Relaxed structures: F-43m BeTe(110) on P4/nmm LaOBr(001)

3 cells of BeTe(110) on 4 of LaOBr(001), with [001] along [110]; the film is strained by +3.8% and −2.1% in the plane and −0.8% along its normal. The learned potential PET-MAD placed the film on the substrate, for up to three pairs of terminations. DFT then relaxed up to 6 Å on each side of the interface, with the rest of the substrate held and the rest of the film rigid, and the same atoms of each slab alone.

The interface (30 Be, 24 Br, 24 La, 24 O and 30 Te atoms), relaxed in r2SCAN+rVV10:
132
Lattice="4.1433 4.1433 0 -8.2866 8.2866 0 0 0 56" pbc="T T F"
Br -2.073 4.146 7.171
Br 2.07 4.146 7.171
Br -6.216 8.29 7.171
Br -2.073 8.29 7.171
La 0.003 2.072 8.759
La -4.14 6.215 8.759
La 0.003 6.215 8.759
La -4.14 10.358 8.759
O -2.067 2.072 9.954
O -4.136 4.145 9.956
O 0.007 4.145 9.956
O -6.21 6.216 9.954
O -2.067 6.216 9.954
O -8.28 8.289 9.956
O -4.136 8.289 9.956
O -6.21 10.359 9.954
La -2.071 4.146 11.156
La 2.073 4.146 11.156
La -6.214 8.289 11.156
La -2.071 8.289 11.156
Br 0 2.072 12.648
Br -4.143 6.215 12.648
Br 0 6.215 12.648
Br -4.143 10.358 12.648
Br -2.072 4.143 14.673
Br 2.072 4.143 14.673
Br -6.215 8.287 14.673
Br -2.072 8.287 14.673
La 0 2.072 16.166
La -4.143 6.215 16.166
La 0 6.215 16.166
La -4.143 10.358 16.166
O 0 0 17.361
O -2.072 2.072 17.361
O 2.072 2.072 17.361
O -4.143 4.143 17.361
O 0 4.143 17.361
O -6.215 6.215 17.361
O -2.072 6.215 17.361
O -4.143 8.287 17.361
La -2.072 4.143 18.555
La 2.072 4.143 18.555
La -6.215 8.287 18.555
La -2.072 8.287 18.555
Br 0 2.072 20.049
Br -4.143 6.215 20.049
Br 0 6.215 20.049
Br -4.143 10.358 20.049
Br -2.072 4.143 22.074
Br 2.072 4.143 22.074
Br -6.215 8.287 22.074
Br -2.072 8.287 22.074
La 0.001 2.07 23.558
La -4.146 6.217 23.561
La 0 6.215 23.57
La -4.143 10.359 23.576
O 0.003 4.135 24.744
O -2.081 6.219 24.748
O 0.003 0.003 24.767
O -2.065 2.068 24.753
O 2.07 2.071 24.761
O -4.148 4.151 24.757
O -6.212 6.217 24.77
O -4.144 8.285 24.765
La -2.071 4.143 25.934
La 2.072 4.143 25.955
La -6.215 8.29 25.952
La -2.073 8.287 25.957
Br -0.021 6.181 27.419
Br -4.163 10.353 27.499
Br 0.001 2.108 27.557
Br -4.11 6.212 27.569
Te 3.273 4.151 30.809
Te -2.223 9.658 30.816
Te 0.554 6.941 30.914
Be -6.946 7.723 31.419
Be -1.38 2.217 31.461
Be -4.158 5.007 31.465
Be 2.334 3.183 32.863
Te -0.075 3.538 32.937
Be -0.429 5.953 32.914
Te -2.842 6.312 32.941
Be -3.197 8.722 32.867
Te -5.622 9.046 32.905
Be -1.128 2.484 34.913
Te 3.348 4.2 34.886
Be -3.898 5.255 34.914
Te 0.591 6.973 34.913
Be -6.656 8.016 34.907
Te -2.182 9.734 34.89
Be 2.323 3.181 36.879
Te -0.1 3.521 36.878
Be -0.439 5.943 36.879
Te -2.862 6.283 36.878
Be -3.202 8.705 36.879
Te -5.624 9.045 36.878
Be -1.13 2.49 38.859
Te 3.353 4.212 38.858
Be -3.892 5.252 38.859
Te 0.591 6.974 38.858
Be -6.654 8.015 38.859
Te -2.172 9.736 38.858
Be 2.323 3.181 40.84
Te -0.1 3.521 40.839
Be -0.439 5.943 40.84
Te -2.862 6.283 40.839
Be -3.202 8.705 40.84
Te -5.624 9.045 40.839
Be -1.13 2.49 42.82
Te 3.353 4.212 42.819
Be -3.892 5.252 42.82
Te 0.591 6.974 42.819
Be -6.654 8.015 42.82
Te -2.172 9.736 42.819
Be 2.315 3.177 44.778
Te -0.107 3.516 44.793
Be -0.447 5.939 44.778
Te -2.87 6.278 44.793
Be -3.209 8.701 44.778
Te -5.632 9.04 44.793
Be -1.128 2.5 46.817
Te 3.356 4.22 46.755
Be -3.89 5.262 46.817
Te 0.593 6.982 46.755
Be -6.652 8.024 46.817
Te -2.169 9.744 46.755
Be 2.029 2.89 48.225
Be -0.734 5.652 48.225
Be -3.496 8.415 48.225
Te -0.168 3.456 48.858
Te -2.93 6.218 48.858
Te -5.693 8.98 48.858

The strained slab of F-43m BeTe(110) alone (30 Be and 30 Te atoms), relaxed in r2SCAN+rVV10:
60
Lattice="4.1433 4.1433 0 -8.2866 8.2866 0 0 0 32" pbc="T T F"
Te 3.288 4.154 6.989
Te 0.527 6.918 6.993
Te -2.237 9.678 6.99
Be -1.42 2.209 7.627
Be -4.182 4.972 7.626
Be -6.944 7.733 7.626
Be 2.329 3.198 9.03
Be -0.433 5.96 9.032
Be -3.197 8.722 9.031
Te -0.093 3.538 9.098
Te -2.854 6.299 9.096
Te -5.619 9.062 9.097
Be -1.133 2.495 11.073
Te 3.347 4.213 11.055
Be -3.895 5.257 11.073
Te 0.587 6.975 11.057
Be -6.659 8.018 11.073
Te -2.175 9.736 11.057
Be 2.326 3.188 13.032
Te -0.096 3.528 13.031
Be -0.436 5.95 13.032
Te -2.859 6.291 13.031
Be -3.198 8.713 13.032
Te -5.621 9.053 13.031
Be -1.126 2.498 15.012
Te 3.356 4.219 15.012
Be -3.889 5.26 15.012
Te 0.594 6.981 15.012
Be -6.651 8.022 15.012
Te -2.168 9.743 15.012
Be 2.326 3.188 16.993
Te -0.096 3.528 16.992
Be -0.436 5.95 16.993
Te -2.859 6.291 16.992
Be -3.198 8.713 16.993
Te -5.621 9.053 16.992
Be -1.126 2.498 18.973
Te 3.356 4.219 18.972
Be -3.889 5.26 18.973
Te 0.594 6.981 18.972
Be -6.651 8.022 18.973
Te -2.168 9.743 18.972
Be 2.319 3.184 20.931
Te -0.104 3.523 20.946
Be -0.443 5.947 20.931
Te -2.866 6.285 20.946
Be -3.206 8.709 20.931
Te -5.628 9.047 20.946
Te 3.359 4.227 22.908
Te 0.597 6.989 22.908
Te -2.165 9.752 22.908
Be -1.124 2.507 22.97
Be -3.887 5.269 22.97
Be -6.649 8.031 22.97
Be 2.032 2.898 24.378
Be -0.73 5.66 24.378
Be -3.492 8.422 24.378
Te -0.165 3.463 25.011
Te -2.927 6.225 25.011
Te -5.689 8.987 25.011
